Relaxed structures: amorphous SiO2/HfO2 with an oxide layer of 50% Tc and 50% Zr

Each slab has the added oxide between SiO2 below and HfO2 above. Learned potentials melted, quenched and relaxed it. DFT then relaxed only its middle, for up to 12 steps.

A slab (Hf24O118Si24Tc4Zr4), relaxed in r2SCAN:
174
Lattice="10.5 0 0 0 10.5 0 0 0 31" pbc="T T F"
O 2.104 0.169 5.415
O 1.002 2.716 5.353
O 2.278 7.878 5.375
O 9.487 4.816 5.47
O 1.642 5.239 5.481
O 3.65 2.209 5.618
O 10.461 9.365 5.677
Si 0.465 4.179 5.895
Si 2.14 1.703 5.968
Si 1.547 9.244 5.956
O 7.857 9.764 6.023
O 6.905 5.936 6.118
O 4.192 6.049 6.06
Si 2.596 6.413 6.08
O 9.032 7.354 6.061
O 5.622 3.816 6.217
Si 8.516 5.862 6.331
O 6.033 1.217 6.39
Si 9.152 8.893 6.489
Si 4.952 2.414 6.565
Si 5.515 5.344 6.733
Si 6.982 0.121 7.092
O 0.287 3.91 7.485
O 2.01 1.713 7.604
O 2.138 6.531 7.635
O 1.738 9.137 7.56
O 8.753 5.523 7.895
O 6.092 9.52 7.922
O 8.085 0.843 8.075
O 4.447 2.524 8.116
O 9.304 9.105 8.124
O 5.449 5.414 8.368
O 3.814 0.083 8.483
Si 2.284 7.912 8.457
Si 3.244 1.565 8.646
Si 9.769 4.477 8.585
O 3.886 8.082 8.706
Si 4.805 9.402 8.893
Si 8.955 10.381 9.092
O 8.86 3.364 9.34
O 0.17 5.221 9.686
O 1.312 7.863 9.719
O 10.296 0.391 9.912
Si 5.403 5.216 9.981
O 2.908 1.796 10.182
O 7.912 10.156 10.326
O 5.226 9.528 10.428
O 4.081 4.363 10.45
O 6.796 4.556 10.535
Si 8.111 3.622 10.766
O 5.181 6.644 10.751
O 7.601 2.196 11.342
Si 0.183 5.127 11.295
Si 1.223 7.821 11.321
Si 0.134 0.208 11.533
Si 7.796 0.605 11.653
O 9.294 4.332 11.702
O 1.625 4.496 11.71
Si 2.886 1.492 11.773
O 2.755 7.613 11.762
Si 3.245 4.342 11.862
O 0.226 6.654 11.852
O 0.628 9.209 11.854
Si 4.24 7.031 12.03
Si 5.135 9.79 12.013
O 1.313 1.187 12.065
O 3.84 0.263 12.239
O 9.26 0.487 12.37
O 6.507 0.047 12.465
O 3.402 2.851 12.504
O 3.908 5.573 12.742
O 4.972 8.322 12.734
O 10.252 2.871 15.109
O 8.374 0.938 15.272
O 5.687 9.708 15.675
O 0.431 0.151 15.761
Tc 9.79 1.53 16.005
O 3.278 5.554 16.847
O 3.112 1.294 16.864
O 3.262 9.016 16.972
O 8.635 9.129 17.199
Tc 5.02 9.327 17.162
Zr 1.756 10.451 17.396
O 0.732 1.86 17.639
O 8.789 2.002 17.58
O 0.748 5.444 17.736
O 5.72 7.895 17.671
O 5.337 2.787 18.088
Tc 2.343 5.483 18.232
O 5.385 0.119 18.311
Zr 3.624 2.039 18.578
O 10.38 7.734 18.686
Zr 6.923 1.91 18.808
Tc 9.071 8.787 18.785
O 0.138 10.174 18.828
O 2.71 3.905 19.09
O 2.683 0.288 19.217
O 2.676 6.916 19.151
Zr 10.091 1.528 19.273
O 7.817 7.708 19.332
O 8.222 0.177 19.372
O 7.818 3.552 19.396
O 1.037 2.124 20.728
O 6.386 1.647 20.779
O 3.705 2.037 20.936
O 1.296 5.459 21.043
O 9.005 1.942 21.138
O 6.559 5.566 21.09
O 1.35 8.881 21.076
O 3.827 8.911 21.125
O 9.149 8.975 21.084
O 3.782 5.426 21.182
O 9.064 5.552 21.161
O 6.605 8.976 21.208
Hf 2.548 0.037 21.253
Hf 7.799 3.942 21.322
Hf 2.477 3.783 21.391
Hf 2.517 7.184 21.409
Hf 7.732 0.135 21.489
Hf 7.718 7.229 21.473
Hf 5.088 1.932 22.54
Hf 10.396 2.004 22.635
Hf 5.168 5.454 22.612
Hf 10.434 5.479 22.624
Hf 5.164 8.961 22.643
Hf 10.477 8.959 22.621
O 1.037 0.295 22.665
O 6.252 3.615 22.652
O 6.268 0.286 22.925
O 1.067 3.681 22.852
O 1.07 7.196 22.891
O 6.273 7.208 22.939
O 3.737 0.245 22.985
O 3.738 3.647 23.046
O 9.04 3.732 23.049
O 9.038 0.197 23.082
O 3.755 7.211 23.067
O 9.034 7.264 23.08
O 4.907 1.969 24.724
O 10.16 1.973 24.736
O 4.91 5.476 24.726
O 10.163 5.471 24.742
O 4.909 8.968 24.73
O 10.16 8.966 24.736
O 2.381 1.962 24.924
O 7.636 1.971 24.925
O 2.386 5.465 24.933
O 7.637 5.468 24.93
O 2.384 8.962 24.93
O 7.635 8.969 24.924
Hf 3.498 0.214 25.213
Hf 8.752 0.219 25.215
Hf 3.497 3.713 25.208
Hf 8.754 3.72 25.224
Hf 3.503 7.215 25.218
Hf 8.755 7.219 25.221
Hf 0.916 1.961 26.321
Hf 6.163 1.968 26.309
Hf 0.919 5.462 26.326
Hf 6.164 5.468 26.313
Hf 0.916 8.96 26.321
Hf 6.167 8.969 26.312
O 2.067 0.211 26.746
O 4.872 0.224 26.682
O 7.313 0.219 26.738
O 10.124 0.218 26.687
O 2.068 3.708 26.743
O 4.872 3.721 26.675
O 7.312 3.717 26.745
O 10.124 3.713 26.699
O 2.068 7.21 26.748
O 4.874 7.219 26.692
O 7.313 7.22 26.739
O 10.124 7.22 26.698

A slab (Hf24O118Si24Tc4Zr4), relaxed in r2SCAN:
174
Lattice="10.5 0 0 0 10.5 0 0 0 31" pbc="T T F"
O 3.56 4.599 5.312
O 1.228 3.155 5.515
O 5.62 2.829 5.638
O 6.222 5.467 5.566
O 1.014 5.761 5.665
O 0.452 0.403 5.91
O 6.392 0.08 6.023
Si 5.069 4.354 5.959
Si 2.032 4.522 5.964
O 8.871 6.285 5.98
O 6.923 8.059 6.088
O 0.21 8.219 6.17
Si 7.275 6.494 6.321
Si 0.953 1.858 6.476
Si 10.4 6.647 6.466
Si 6.131 1.59 6.59
Si 10.399 9.663 6.842
Si 7.186 9.444 6.902
O 8.786 9.761 7.013
O 2.431 1.623 7.085
O 7.603 1.926 7.15
O 10.278 2.245 7.53
O 4.848 4.446 7.565
O 2.263 4.556 7.576
O 5.017 1.381 7.744
O 8.531 4.134 7.905
O 7.056 6.276 7.913
Si 8.781 2.547 8.037
O 0.083 6.417 8.076
Si 3.51 1.493 8.278
O 0.661 9.747 8.288
O 6.623 9.384 8.437
Si 3.548 4.322 8.535
Si 7.683 5.137 8.844
O 3.064 0.186 9.087
O 3.448 2.837 9.182
Si 1.446 10.481 9.463
O 8.906 2.253 9.588
Si 10.39 5.671 9.578
O 3.535 5.41 9.721
O 0.773 1.41 9.758
O 6.568 4.461 9.799
O 8.781 5.855 9.835
Si 7.209 9.73 9.925
O 0.192 4.095 10.03
O 8.853 9.674 10.115
O 6.897 0.753 10.353
Si 10.331 2.531 10.587
O 0.718 6.596 10.638
O 0.998 9.481 10.679
O 6.447 8.754 10.943
Si 3.842 5.621 11.298
Si 9.97 9.381 11.266
Si 6.371 4.272 11.401
O 4.683 6.979 11.477
Si 7.588 1.569 11.579
O 9.135 2.123 11.794
O 4.835 4.481 11.841
O 1.007 2.325 11.91
O 6.59 2.773 11.855
O 9.357 8.113 12.013
O 7.438 5.213 12.169
O 2.506 5.572 12.205
Si 1.199 6.547 12.213
Si 5.583 8.139 12.157
O 10.187 10.451 12.535
O 1.85 7.987 12.745
O 4.412 9.129 12.738
O 2.316 0.154 12.932
O 7.478 0.64 12.932
Si 0.959 1.045 12.883
Zr 8.466 6.646 12.956
O 10.467 6.051 13.145
Si 2.864 9.151 13.233
O 6.668 7.676 13.284
O 8.754 3.201 13.971
Zr 8.935 0.879 14.209
O 0.377 1.394 14.355
O 5.231 2.222 14.356
O 3.003 9.034 14.875
O 8.181 5.622 14.971
O 8.524 9.638 15.157
Tc 8.712 4.017 15.458
O 5.546 10.194 15.573
O 3.157 1.188 15.719
Tc 4.814 1.311 15.676
O 8.219 2.049 16.013
O 10.272 4.119 16.034
O 3.022 6.632 16.386
Hf 7.285 9.047 16.449
O 5.659 7.629 16.525
Zr 3.862 8.654 16.545
O 7.543 4.183 16.994
O 5.339 2.202 17.156
O 8.126 7.361 17.253
Zr 6.414 5.94 17.506
O 4.598 5.057 17.613
O 0.782 6.287 17.728
O 2.086 9.055 17.732
O 9.98 9.295 17.707
Tc 2.429 5.783 17.783
Hf 7.462 2.206 17.923
O 7.479 10.432 17.861
O 4.513 9.889 17.978
O 2.38 4.059 18.06
Hf 9.491 7.314 18.734
O 1.129 0.84 18.784
Hf 4.474 3.414 18.786
Tc 0.804 9.69 18.757
O 8.885 1.958 19.175
O 6.45 3.616 19.188
O 2.97 6.554 19.245
O 6.233 6.498 19.302
O 3.378 1.75 19.377
O 9.39 5.521 19.374
O 6.246 1.251 19.646
O 0.686 8.146 19.795
Hf 7.835 10.231 19.9
Hf 4.469 10.457 19.897
O 8.224 8.229 19.957
O 9.85 10.349 20.195
O 3.013 9.236 20.498
O 6.047 9.305 20.61
O 4.405 3.659 20.787
O 0.679 3.454 20.869
Hf 9.869 1.818 20.991
Hf 6.48 7.348 21.047
Hf 6.52 2.674 21.121
Hf 2.672 2.413 21.197
Hf 9.77 5.008 21.197
Hf 2.647 7.428 21.162
O 8.383 3.489 21.305
O 7.923 1.014 21.59
O 1.039 6.177 21.628
O 4.508 6.721 21.561
O 1.201 1.088 21.654
O 4.398 1.154 21.656
O 8.036 6.181 21.689
O 2.781 2.343 23.277
O 6.284 2.347 23.274
O 9.775 2.35 23.278
O 2.797 7.593 23.27
O 6.291 7.596 23.27
O 9.783 7.597 23.276
O 2.79 5.065 23.469
O 6.29 5.068 23.472
O 9.79 5.071 23.48
O 2.786 10.317 23.466
O 6.29 10.321 23.465
O 9.788 10.32 23.468
Hf 1.037 0.933 23.759
Hf 4.538 0.935 23.755
Hf 8.038 0.939 23.757
Hf 1.042 6.181 23.759
Hf 4.541 6.184 23.756
Hf 8.038 6.187 23.762
Hf 2.788 3.597 24.862
Hf 6.286 3.597 24.862
Hf 9.785 3.598 24.866
Hf 2.792 8.846 24.855
Hf 6.291 8.849 24.854
Hf 9.789 8.85 24.86
O 1.031 2.301 25.233
O 4.537 2.304 25.229
O 8.031 2.305 25.235
O 1.047 7.552 25.226
O 4.545 7.554 25.228
O 8.035 7.556 25.234
O 1.042 4.743 25.292
O 4.536 4.747 25.288
O 8.036 4.748 25.292
O 1.04 9.992 25.285
O 4.539 9.996 25.28
O 8.041 9.999 25.282

A slab (Hf24O118Si24Tc4Zr4), relaxed in r2SCAN:
174
Lattice="10.5 0 0 0 10.5 0 0 0 31" pbc="T T F"
O 8.038 7.598 5.428
O 1.297 8.131 5.514
O 9.515 9.741 5.451
O 1.614 5.299 5.631
O 1.598 0.231 5.678
O 8.597 4.931 5.814
O 2.584 2.646 5.928
O 6.602 9.758 5.907
Si 0.568 9.525 6.012
Si 8.099 9.102 6.058
O 4.185 0.449 6.389
O 0.085 3.268 6.426
Si 1.607 3.85 6.436
Si 8.619 6.443 6.392
Si 1.216 6.733 6.355
Si 2.69 1.112 6.511
O 10.165 6.702 6.794
Si 9.147 3.828 6.89
Si 5.559 10.349 7.047
O 7.977 2.748 7.056
O 0.426 9.484 7.638
O 2.138 6.81 7.69
O 8.351 9.051 7.67
O 6.371 1.012 7.794
O 7.773 6.522 7.765
O 2.039 4.202 7.954
O 2.243 1.185 8.081
O 9.152 0.88 8.256
Si 7.746 1.691 8.251
O 5.19 9.317 8.279
O 9.245 4.48 8.398
Si 9.56 9.828 8.426
Si 2.451 5.575 8.702
Si 8.066 5.465 8.946
O 4.051 5.562 8.948
O 6.657 4.666 9.025
Si 2.554 1.253 9.678
O 7.497 2.055 9.823
Si 4.893 9.729 9.809
O 3.969 0.536 9.88
Si 5.357 5.224 9.867
O 9.728 9.242 9.905
O 1.464 5.608 9.95
O 8.624 6.094 10.322
O 2.762 2.738 10.355
O 6.311 10.229 10.4
O 1.427 0.596 10.622
O 4.182 8.491 10.576
O 5.83 6.531 10.707
O 4.878 4.114 10.95
Si 7.172 0.955 10.975
Si 1.034 5.215 11.432
Si 3.508 3.51 11.545
Si 9.432 9.459 11.479
O 8.511 0.277 11.57
Si 4.979 7.562 11.67
O 10.498 4.016 11.812
Si 9.121 6.569 11.791
O 0.265 6.54 11.95
O 8.705 8.107 12.036
O 2.466 4.728 12.082
Si 1.418 0.319 12.262
O 6.471 1.654 12.261
O 0.23 9.717 12.386
O 5.865 8.649 12.463
O 4.178 6.657 12.735
O 8.612 5.466 12.895
O 2.841 10.345 12.867
O 3.869 2.995 13.034
Si 9.523 4.097 13.139
O 1.245 1.628 13.224
O 8.615 2.787 13.23
Si 7.309 1.935 13.647
Zr 3.691 5.184 14.014
Zr 6.137 9.65 14.087
Zr 3.044 1.402 14.231
O 7.626 0.48 14.294
O 7.267 7.669 14.408
O 4.833 0.461 14.461
O 10.331 4.274 14.534
O 6.45 2.835 14.68
O 2.264 5.991 15.034
O 5.171 5.294 15.271
O 2.778 3.43 15.439
O 4.812 8.375 15.352
Tc 8.039 7.115 15.836
O 9.674 7.537 15.753
Hf 1.189 4.589 15.885
O 10.047 1.404 16.203
Hf 6.257 3.987 16.201
O 7.831 5.382 16.212
O 2.831 0.932 16.277
O 7.265 7.997 17.048
Tc 4.285 8.328 16.978
O 7.853 2.821 17.126
O 2.62 8.316 17.051
O 8 10.489 17.348
Tc 8.861 1.435 17.394
O 0.591 6.106 17.39
Zr 3.043 2.318 17.526
O 4.995 3.257 17.559
O 1.258 3.474 17.608
O 4.879 6.917 17.819
O 4.897 9.695 17.842
O 9.269 7.627 18.66
O 9.654 1.67 18.969
Tc 0.059 6.562 18.975
O 9.627 4.917 19.216
O 4.407 1.458 19.311
O 1.916 1.779 19.3
O 6.962 1.455 19.537
O 6.936 4.89 19.453
O 1.262 7.765 19.477
Hf 0.555 3.298 19.659
O 4.424 4.9 19.656
O 1.525 5.105 19.682
O 6.634 8.427 19.656
Hf 5.556 3.177 19.819
Hf 5.694 6.529 19.801
Hf 5.722 10.306 19.754
O 4.035 9.918 20.74
O 4.067 7.056 20.807
O 9.223 10.076 20.813
O 9.41 6.72 20.95
Hf 2.973 1.344 20.95
Hf 8.336 1.36 21.031
O 9.444 3.119 21.025
Hf 8.317 4.888 20.971
Hf 8.237 8.4 21.021
Hf 2.95 5.019 21.062
Hf 2.558 8.425 21.091
O 4.139 3.056 21.255
O 1.63 3.191 21.439
O 6.904 3.214 21.468
O 6.873 6.569 21.487
O 1.664 10.22 21.517
O 6.785 10.261 21.514
O 1.734 6.654 21.658
O 2.804 1.425 23.146
O 8.055 1.424 23.15
O 2.802 4.925 23.148
O 2.805 8.424 23.144
O 8.054 4.924 23.152
O 8.056 8.423 23.15
O 0.276 1.424 23.338
O 5.526 1.424 23.342
O 0.274 4.925 23.342
O 5.524 4.922 23.342
O 0.275 8.425 23.341
O 5.529 8.423 23.341
Hf 1.39 3.176 23.629
Hf 6.642 3.175 23.634
Hf 1.39 6.676 23.628
Hf 6.641 6.672 23.632
Hf 1.392 10.174 23.627
Hf 6.643 10.174 23.632
Hf 4.054 1.422 24.732
Hf 9.307 1.423 24.733
Hf 4.053 4.922 24.732
Hf 9.305 4.923 24.736
Hf 4.055 8.423 24.729
Hf 9.305 8.424 24.734
O 2.759 3.176 25.104
O 8.011 3.176 25.109
O 2.758 6.679 25.103
O 8.009 6.675 25.108
O 2.76 10.177 25.102
O 8.01 10.177 25.107
O 5.201 3.173 25.159
O 10.453 3.172 25.156
O 5.199 6.672 25.154
O 10.452 6.674 25.157
O 5.201 10.172 25.154
O 10.453 10.174 25.154

A slab (Hf24O118Si24Tc4Zr4), relaxed in r2SCAN:
174
Lattice="10.5 0 0 0 10.5 0 0 0 31" pbc="T T F"
O 3.55 8.438 5.244
O 6.117 7.909 5.306
O 0.806 8.001 5.438
O 8.722 7.001 5.477
O 2.307 5.9 5.685
O 5.354 0.035 5.903
O 6.654 5.325 5.946
Si 2.321 7.546 5.866
Si 4.986 8.916 5.931
Si 7.18 6.887 6.036
O 6.625 2.439 6.308
Si 10.06 7.42 6.342
Si 6.469 0.862 6.828
O 7.717 10.283 6.772
O 0.992 3.598 6.879
Si 6.401 3.985 6.889
Si 1.484 5.181 6.934
O 0.138 6.085 7.103
O 9.618 8.591 7.394
O 4.889 4.062 7.458
O 7.299 7.582 7.522
O 2.421 7.739 7.481
O 4.834 8.659 7.537
Si 8.091 9.01 7.759
O 7.447 4.266 8.088
Si 1.266 2.675 8.214
O 2.571 5.163 8.159
O 0.709 1.144 8.326
Si 3.432 8.661 8.331
O 2.777 10.134 8.324
O 2.889 2.609 8.405
O 6.251 1.048 8.453
Si 3.678 4.028 8.525
O 10.385 3.508 8.965
Si 8.778 3.933 9.117
Si 1.533 0.059 9.219
O 7.635 9.455 9.248
Si 6.552 0.081 9.727
O 3.287 8.09 9.836
O 1.012 9.111 9.773
O 8.211 2.736 10.031
O 4.345 4.301 9.979
O 8.711 5.312 10.008
O 5.148 10.041 10.346
O 1.861 0.866 10.611
Si 2.066 8.508 11.034
O 7.196 0.709 11.057
O 9.812 0.86 11.121
Si 8.453 1.715 11.256
Si 8.025 5.565 11.428
Si 4.901 4.564 11.48
O 6.461 5.135 11.517
O 1.718 7.008 11.591
O 7.977 7.245 11.669
Si 0.753 0.488 11.785
Si 4.647 9.918 11.888
O 3.318 9.087 12.029
O 0.948 9.412 12.103
O 3.891 5.591 12.23
O 4.896 3.192 12.29
O 9.073 5.118 12.57
O 5.864 8.951 12.623
O 8.308 2.447 12.653
Si 2.401 6.042 12.677
O 4.624 0.711 12.8
O 1.329 4.785 12.854
O 0.984 1.434 13.044
Tc 7.507 8.392 12.961
O 8.607 9.628 13.039
Si 4.714 2.165 13.534
Si 10.349 4.963 13.57
O 2.525 6.716 14.174
O 3.341 2.46 14.352
O 10.477 6.345 14.43
O 7.467 7.658 14.449
O 6.035 2.231 14.455
O 10.176 3.611 14.468
Hf 7.963 2.697 14.572
Zr 1.395 2.281 14.718
O 7.718 4.905 14.866
Si 1.315 6.889 15.245
O 8.759 1.102 15.321
O 1.015 0.69 15.839
O 1.101 8.36 15.915
O 4.065 10.221 16.366
O 7.682 3.358 16.605
Tc 7.637 5.305 16.584
O 1.401 6.033 16.639
O 1.558 3.417 16.684
O 6.194 6.143 16.689
O 8.964 6.378 16.806
Hf 9.65 0.429 16.938
Zr 2.231 9.934 17.169
O 9.416 9 17.581
Zr 5.342 0.307 17.757
O 5.632 2.145 17.917
Hf 0.274 7.438 17.867
O 7.506 0.212 17.997
O 9.415 2.027 18.079
Tc 1.666 4.372 18.133
O 0.842 0.501 18.291
O 4.323 7.7 18.309
O 3.218 4.928 18.381
Hf 7.507 2.665 18.542
O 7.697 4.77 18.458
O 1.802 8.444 18.455
O 3.546 0.087 18.847
O 0.425 5.467 18.801
O 6.914 7.283 19.281
Hf 8.205 9.054 19.34
O 1.457 3.13 19.36
O 5.964 9.6 19.563
O 9.736 7.599 19.667
Tc 5.211 7.97 19.678
Hf 0.04 1.581 19.85
O 6.21 3.506 20.027
O 9.282 0.021 20.125
O 8.888 2.936 20.284
Hf 7.019 5.347 20.366
O 5.246 6.42 20.749
Hf 3.097 10.417 20.759
O 1.901 6.583 20.949
O 1.277 0.392 21.011
O 4.031 8.498 21.078
O 8.778 5.489 21.185
O 3.926 1.495 21.346
Hf 10.463 6.654 21.345
O 7.956 8.842 21.403
Zr 5.228 2.963 21.723
Hf 3.515 6.369 21.922
O 3.82 4.535 21.959
Hf 9.373 10.026 22.11
O 9.89 1.596 22.185
Hf 9.2 3.542 22.157
O 6.524 1.602 22.314
O 6.604 4.651 22.254
O 0.354 4.766 22.277
O 0.191 8.454 22.279
O 2.624 3.159 23.844
O 7.873 3.156 23.843
O 2.625 6.647 23.843
O 7.873 6.653 23.842
O 2.627 10.148 23.838
O 7.88 10.15 23.842
O 0.094 3.151 24.033
O 5.345 3.153 24.037
O 0.095 6.65 24.034
O 5.346 6.651 24.039
O 5.35 10.149 24.031
O 0.1 10.151 24.041
Hf 1.211 1.402 24.323
Hf 6.463 1.403 24.319
Hf 1.214 4.902 24.325
Hf 6.463 4.902 24.325
Hf 1.214 8.4 24.321
Hf 6.466 8.4 24.324
Hf 3.876 3.151 25.429
Hf 9.125 3.151 25.427
Hf 3.877 6.649 25.43
Hf 9.127 6.65 25.428
Hf 3.879 10.148 25.422
Hf 9.126 10.15 25.43
O 2.58 1.403 25.794
O 5.021 1.398 25.844
O 7.827 1.405 25.795
O 2.581 4.908 25.803
O 7.831 4.908 25.8
O 2.583 8.401 25.793
O 7.833 8.403 25.8
O 10.27 1.402 25.852
O 5.025 4.898 25.854
O 10.274 4.898 25.851
O 5.026 8.402 25.851
O 10.276 8.398 25.85

A slab (Hf24O118Si24Tc4Zr4), relaxed in r2SCAN:
174
Lattice="10.5 0 0 0 10.5 0 0 0 31" pbc="T T F"
O 10.174 3.996 5.34
O 0.719 6.55 5.408
O 10.313 9.225 5.501
O 7.575 3.194 5.642
O 9.475 1.37 5.732
O 2.319 4.42 5.719
O 6.128 1.006 5.818
Si 9.132 2.937 6.049
O 4.923 3.544 5.993
Si 0.816 5 5.973
Si 0.765 8.012 6.112
O 2.261 8.677 6.172
Si 6.217 2.586 6.319
O 4.152 6.164 6.261
Si 10.264 0.127 6.385
O 5.412 8.695 6.395
Si 3.755 4.588 6.492
O 3.888 0.28 6.572
O 1.303 0.606 6.601
Si 5.433 10.312 6.713
Si 2.505 10.096 6.974
Si 4.936 7.294 7.138
O 0.504 5.069 7.571
O 6.242 6.45 7.585
O 9.269 3.171 7.653
O 0.287 7.834 7.656
O 9.679 10.195 7.848
O 6.409 2.52 7.945
O 8.171 8.088 8.006
O 3.454 4.271 8.055
O 6.099 10.469 8.195
Si 9.75 4.507 8.438
O 4.032 7.667 8.442
Si 9.619 8.668 8.406
O 8.523 5.543 8.564
Si 7.463 6.754 8.578
O 2.544 9.824 8.566
Si 6.594 1.3 9.006
Si 3.335 8.717 9.472
O 8.126 1.148 9.555
Si 3.531 4.528 9.632
O 9.83 8.313 9.945
O 10.219 4.208 9.96
O 6.914 7.016 10.057
O 5.701 1.78 10.308
O 2.261 3.849 10.312
O 4.611 5.288 10.369
O 4.429 9.497 10.361
O 2.368 7.961 10.545
O 1.452 0.567 10.55
O 6.989 9.802 10.82
Si 8.145 0.44 11.018
Si 0.83 3.921 11.098
Si 9.567 8.557 11.508
Si 5.538 9.539 11.516
O 9.425 10.18 11.58
Si 6.913 7.075 11.658
Si 6.02 1.755 11.924
O 0.553 2.551 11.891
O 7.627 1.502 12.106
O 8.349 7.711 12.121
Si 1.969 8.234 12.109
Tc 1.631 0.945 12.176
O 0.869 5.116 12.212
O 5.725 8.075 12.2
O 6.809 5.604 12.263
O 0.37 8.155 12.322
O 5.3 0.368 12.462
O 3.028 1.817 12.497
O 2.472 9.711 12.537
O 5.804 3.15 12.683
O 2.457 7.062 13.12
Si 6.764 4.348 13.252
O 0.5 0.6 13.543
Si 1.698 5.676 13.504
O 8.28 3.933 13.649
O 2.781 4.657 14.084
O 5.952 4.837 14.575
O 0.54 5.849 14.741
O 0.821 2.926 15.137
Zr 9.651 4.15 15.088
O 4.09 1.901 15.276
O 5.045 9.738 15.299
O 2.293 10.274 15.281
Zr 0.294 0.793 15.587
Hf 2.768 3.554 15.748
Tc 3.849 0.26 15.842
O 5.162 6.856 15.986
O 9.015 2.211 16.122
O 9.607 9.903 16.13
O 7.836 4.98 16.17
Tc 5.905 5.405 16.338
O 4.739 4.189 16.739
Hf 0.826 6.42 16.849
O 10.091 4.677 16.986
O 2.312 5.098 16.966
O 6.505 1.66 17.326
O 2.352 2.588 17.433
O 9.477 7.238 17.37
O 1.425 8.157 17.394
O 0.966 0.466 17.465
O 3.787 0.22 17.563
Tc 8.103 2.039 17.655
O 6.558 5.858 17.957
Zr 10.331 9.234 17.971
Hf 8.627 5.611 18.078
O 8.829 0.781 18.498
O 8.19 3.462 18.634
Hf 2.146 4.142 18.873
Hf 2.215 1.006 18.971
O 0.607 5.673 19.078
O 0.697 2.504 19.415
O 3.43 5.532 19.444
O 3.522 2.56 19.527
O 9.124 8.937 19.528
O 1.145 9.866 19.812
O 8.678 6.068 20.101
O 3.728 10.039 20.108
O 7.06 0.254 20.546
O 5.774 6.295 20.762
Hf 0.151 6.195 20.974
O 1.931 4.069 21.133
Hf 3.809 6.193 21.194
O 1.866 7.363 21.19
Hf 8.657 9.767 21.202
Hf 5.46 9.898 21.22
Hf 0.364 2.607 21.337
Hf 2.327 9.37 21.341
O 1.993 1.295 21.431
Hf 3.569 2.716 21.463
Zr 7.434 6.608 21.584
O 7.008 8.511 21.662
O 9.741 0.956 21.85
O 9.983 4.475 21.878
O 9.638 7.815 21.906
O 4.241 8.213 21.876
O 4.722 1.082 21.987
O 4.476 4.434 21.979
O 3.126 2.752 23.547
O 3.118 6.238 23.55
O 3.125 9.742 23.549
O 8.377 9.742 23.55
O 8.377 2.754 23.552
O 8.368 6.238 23.552
O 0.401 2.744 23.742
O 5.652 2.747 23.744
O 0.394 6.24 23.746
O 0.401 9.738 23.738
O 5.647 9.743 23.745
O 5.644 6.246 23.751
Hf 4.536 0.996 24.033
Hf 9.787 0.991 24.032
Hf 4.531 4.494 24.037
Hf 9.777 4.49 24.037
Hf 4.531 7.993 24.037
Hf 9.782 7.989 24.034
Hf 1.868 2.743 25.129
Hf 7.119 2.746 25.134
Hf 1.863 6.238 25.133
Hf 7.114 6.243 25.137
Hf 1.867 9.739 25.129
Hf 7.117 9.743 25.131
O 3.159 0.995 25.498
O 8.41 0.995 25.498
O 3.155 4.492 25.507
O 8.405 4.494 25.513
O 3.155 7.991 25.504
O 8.407 7.991 25.502
O 0.72 0.989 25.557
O 5.97 0.994 25.559
O 0.713 4.49 25.563
O 5.963 4.494 25.566
O 0.716 7.991 25.562
O 5.966 7.998 25.567
